Relaxed structures: Pmc21 AlGaN2(010) [wurtzite (10-10)] on P2/c ScNbO4(010)

3 cells of AlGaN2(010) on 2 of ScNbO4(010), with [001] along [001]; the film is strained by +2.6% and −0.4% in the plane and −0.7% along its normal. The learned potential PET-MAD placed the film on the substrate, for up to three pairs of terminations. DFT then relaxed up to 6 Å on each side of the interface, with the rest of the substrate held and the rest of the film rigid, and the same atoms of each slab alone.

The interface (24 Al, 24 Ga, 48 N, 16 Nb, 64 O and 16 Sc atoms), relaxed in r2SCAN+rVV10:
192
Lattice="0.1017 5.0879 0 -9.6353 0 0 0 0 56" pbc="T T F"
O -6.021 2.811 6.621
O -1.204 2.811 6.621
O -8.291 4.837 6.62
O -3.474 4.837 6.62
Sc -4.798 1.281 7.274
Sc 0.02 1.281 7.274
Nb -7.158 3.823 7.682
Nb -2.34 3.823 7.682
O -6.14 0.254 8.256
O -1.322 0.254 8.256
O -8.273 2.305 8.261
O -3.456 2.305 8.261
O -6.093 2.808 9.394
O -1.276 2.808 9.394
O -8.213 4.832 9.393
O -3.395 4.832 9.393
Nb -7.199 1.275 9.901
Nb -2.382 1.275 9.901
Sc -9.557 3.816 10.589
Sc -4.74 3.816 10.589
O -5.952 0.456 11.029
O -1.135 0.456 11.029
O -8.453 2.088 11.03
O -3.635 2.088 11.03
O -5.896 3.017 12.282
O -1.079 3.017 12.282
O -8.404 4.614 12.282
O -3.586 4.614 12.282
Sc -4.792 1.272 12.677
Sc 0.025 1.272 12.677
Nb -7.15 3.816 13.433
Nb -2.333 3.816 13.433
O -6.166 0.313 13.88
O -1.348 0.313 13.88
O -8.237 2.231 13.88
O -3.419 2.231 13.88
O -6.115 2.857 15.071
O -1.297 2.857 15.071
O -8.186 4.775 15.071
O -3.368 4.775 15.071
Nb -7.201 1.272 15.518
Nb -2.383 1.272 15.518
Sc -4.741 3.816 16.275
Sc 0.076 3.816 16.275
O -5.947 0.473 16.669
O -1.13 0.473 16.669
O -8.455 2.071 16.669
O -3.637 2.071 16.669
O -5.896 3.017 17.955
O -1.079 3.017 17.955
O -8.404 4.614 17.955
O -3.586 4.614 17.955
Sc -4.792 1.272 18.349
Sc 0.025 1.272 18.349
Nb -7.15 3.816 19.105
Nb -2.333 3.816 19.105
O -6.166 0.313 19.553
O -1.348 0.313 19.553
O -8.237 2.231 19.553
O -3.419 2.231 19.553
O -6.115 2.857 20.744
O -1.297 2.857 20.744
O -8.186 4.775 20.744
O -3.368 4.775 20.744
Nb -7.201 1.272 21.191
Nb -2.383 1.272 21.191
Sc -4.741 3.816 21.947
Sc 0.076 3.816 21.947
O -5.947 0.473 22.342
O -1.13 0.473 22.342
O -8.455 2.071 22.342
O -3.637 2.071 22.342
O -1.076 3.012 23.624
O -8.385 4.633 23.639
O -3.593 4.599 23.621
O -5.88 3.028 23.651
Sc -4.779 1.263 23.991
Sc 0.022 1.285 24.014
Nb -7.129 3.848 24.794
Nb -2.36 3.777 24.792
O -1.351 0.283 25.161
O -6.16 0.376 25.229
O -3.412 2.175 25.175
O -8.213 2.266 25.21
O -1.297 2.846 26.432
O -3.408 4.69 26.437
O -6.079 2.963 26.511
O -8.13 4.753 26.454
Nb -2.364 1.194 26.788
Nb -7.16 1.321 26.809
Sc -9.533 3.839 27.572
Sc -4.722 3.828 27.838
O -1.161 0.395 27.896
O -8.52 1.945 27.947
O -3.573 1.969 28.017
O -5.962 0.705 28.109
N -5.915 3.623 29.724
N -9.25 3.772 29.729
Ga -6.018 1.712 29.847
Ga -9.223 1.841 29.818
N -2.874 3.82 29.809
Ga -2.905 1.929 29.885
Al -7.577 4.262 30.515
Al -1.237 4.378 30.531
N -7.654 1.078 30.645
N -1.246 1.192 30.602
N -4.451 1.099 30.736
Al -4.389 4.303 30.716
N -7.612 3.662 32.346
Al -7.657 1.766 32.426
Al -1.231 1.811 32.412
N -1.193 3.708 32.357
Al -4.453 1.778 32.485
N -4.415 3.663 32.471
N -9.272 1.208 33.254
N -6.073 1.192 33.281
N -2.83 1.21 33.27
Ga -9.216 4.323 33.271
Ga -6.031 4.316 33.309
Ga -2.775 4.331 33.306
Ga -9.269 1.784 35.128
Ga -6.057 1.784 35.128
Ga -2.845 1.784 35.128
N -9.22 3.752 35.165
N -6.008 3.752 35.165
N -2.797 3.752 35.165
N -7.669 1.131 36.041
N -4.457 1.131 36.041
N -1.246 1.131 36.041
Al -7.609 4.325 36.012
Al -4.397 4.325 36.012
Al -1.185 4.325 36.012
Al -7.66 1.781 37.811
Al -4.448 1.781 37.811
Al -1.236 1.781 37.811
N -7.618 3.675 37.782
N -4.406 3.675 37.782
N -1.195 3.675 37.782
N -9.271 1.208 38.658
N -6.06 1.208 38.658
N -2.848 1.208 38.658
Ga -9.218 4.328 38.695
Ga -6.006 4.328 38.695
Ga -2.794 4.328 38.695
Ga -9.269 1.784 40.524
Ga -6.057 1.784 40.524
Ga -2.845 1.784 40.524
N -9.22 3.752 40.561
N -6.008 3.752 40.561
N -2.797 3.752 40.561
N -7.669 1.131 41.437
N -4.457 1.131 41.437
N -1.246 1.131 41.437
Al -7.609 4.325 41.408
Al -4.397 4.325 41.408
Al -1.185 4.325 41.408
Al -7.66 1.781 43.207
Al -4.448 1.781 43.207
Al -1.236 1.781 43.207
N -7.618 3.675 43.178
N -4.406 3.675 43.178
N -1.195 3.675 43.178
N -9.271 1.208 44.054
N -6.06 1.208 44.054
N -2.848 1.208 44.054
Ga -9.218 4.328 44.091
Ga -6.006 4.328 44.091
Ga -2.794 4.328 44.091
Ga -9.27 1.767 45.928
Ga -6.058 1.767 45.928
Ga -2.846 1.767 45.928
N -9.22 3.742 45.957
N -6.008 3.742 45.957
N -2.796 3.742 45.957
N -7.669 1.139 46.825
N -4.457 1.139 46.825
N -1.245 1.139 46.825
Al -7.609 4.337 46.753
Al -4.397 4.337 46.753
Al -1.185 4.337 46.753
N -7.613 3.665 48.578
N -4.402 3.665 48.578
N -1.19 3.665 48.578
Al -7.661 1.767 48.67
Al -4.45 1.767 48.67
Al -1.238 1.767 48.67
Ga -9.216 4.488 49.201
Ga -6.004 4.488 49.201
Ga -2.792 4.488 49.201
N -9.272 1.203 49.394
N -6.06 1.203 49.394
N -2.848 1.203 49.394

The strained slab of Pmc21 AlGaN2(010) [wurtzite (10-10)] alone (24 Al, 24 Ga and 48 N atoms), relaxed in r2SCAN+rVV10:
96
Lattice="0.1017 5.0879 0 -9.6353 0 0 0 0 33.6" pbc="T T F"
N -9.172 3.746 7.019
N -5.96 3.746 7.019
N -2.749 3.746 7.019
Ga -9.217 1.944 7.199
Ga -6.005 1.944 7.199
Ga -2.793 1.944 7.199
Al -7.563 4.314 7.733
Al -4.351 4.314 7.733
Al -1.14 4.314 7.733
N -7.614 1.125 7.829
N -4.403 1.125 7.829
N -1.191 1.125 7.829
Al -7.611 1.805 9.65
Al -4.399 1.805 9.649
Al -1.188 1.805 9.649
N -7.57 3.694 9.588
N -4.358 3.695 9.589
N -1.145 3.694 9.588
N -9.222 1.213 10.454
N -6.01 1.213 10.454
N -2.798 1.212 10.454
Ga -9.171 4.326 10.478
Ga -5.959 4.326 10.478
Ga -2.747 4.326 10.478
Ga -9.22 1.797 12.319
Ga -6.008 1.797 12.319
Ga -2.796 1.797 12.319
N -9.172 3.764 12.356
N -5.96 3.764 12.356
N -2.748 3.764 12.356
N -7.62 1.143 13.231
N -4.409 1.143 13.231
N -1.197 1.143 13.231
Al -7.56 4.337 13.203
Al -4.348 4.337 13.203
Al -1.137 4.337 13.203
Al -7.611 1.793 15.002
Al -4.4 1.793 15.002
Al -1.188 1.793 15.002
N -7.57 3.687 14.973
N -4.358 3.687 14.973
N -1.146 3.687 14.973
N -9.223 1.22 15.849
N -6.011 1.22 15.849
N -2.799 1.22 15.849
Ga -9.169 4.34 15.886
Ga -5.957 4.34 15.886
Ga -2.746 4.34 15.886
Ga -9.22 1.797 17.715
Ga -6.008 1.797 17.715
Ga -2.796 1.797 17.715
N -9.172 3.764 17.752
N -5.96 3.764 17.752
N -2.748 3.764 17.752
N -7.62 1.143 18.628
N -4.409 1.143 18.628
N -1.197 1.143 18.628
Al -7.56 4.337 18.599
Al -4.348 4.337 18.599
Al -1.137 4.337 18.599
Al -7.611 1.793 20.398
Al -4.4 1.793 20.398
Al -1.188 1.793 20.398
N -7.57 3.687 20.369
N -4.358 3.687 20.369
N -1.146 3.687 20.369
N -9.223 1.22 21.245
N -6.011 1.22 21.245
N -2.799 1.22 21.245
Ga -9.169 4.34 21.282
Ga -5.957 4.34 21.282
Ga -2.746 4.34 21.282
Ga -9.221 1.779 23.119
Ga -6.01 1.779 23.119
Ga -2.798 1.779 23.119
N -9.171 3.754 23.148
N -5.959 3.754 23.148
N -2.748 3.754 23.148
Al -7.56 4.349 23.944
Al -4.348 4.349 23.944
Al -1.137 4.349 23.944
N -7.62 1.151 24.016
N -4.408 1.151 24.016
N -1.196 1.151 24.016
N -7.565 3.677 25.769
N -4.353 3.677 25.769
N -1.141 3.677 25.769
Al -7.613 1.779 25.861
Al -4.401 1.779 25.861
Al -1.189 1.779 25.861
Ga -9.168 4.5 26.392
Ga -5.956 4.5 26.392
Ga -2.744 4.5 26.392
N -9.223 1.215 26.585
N -6.011 1.215 26.585
N -2.8 1.215 26.585
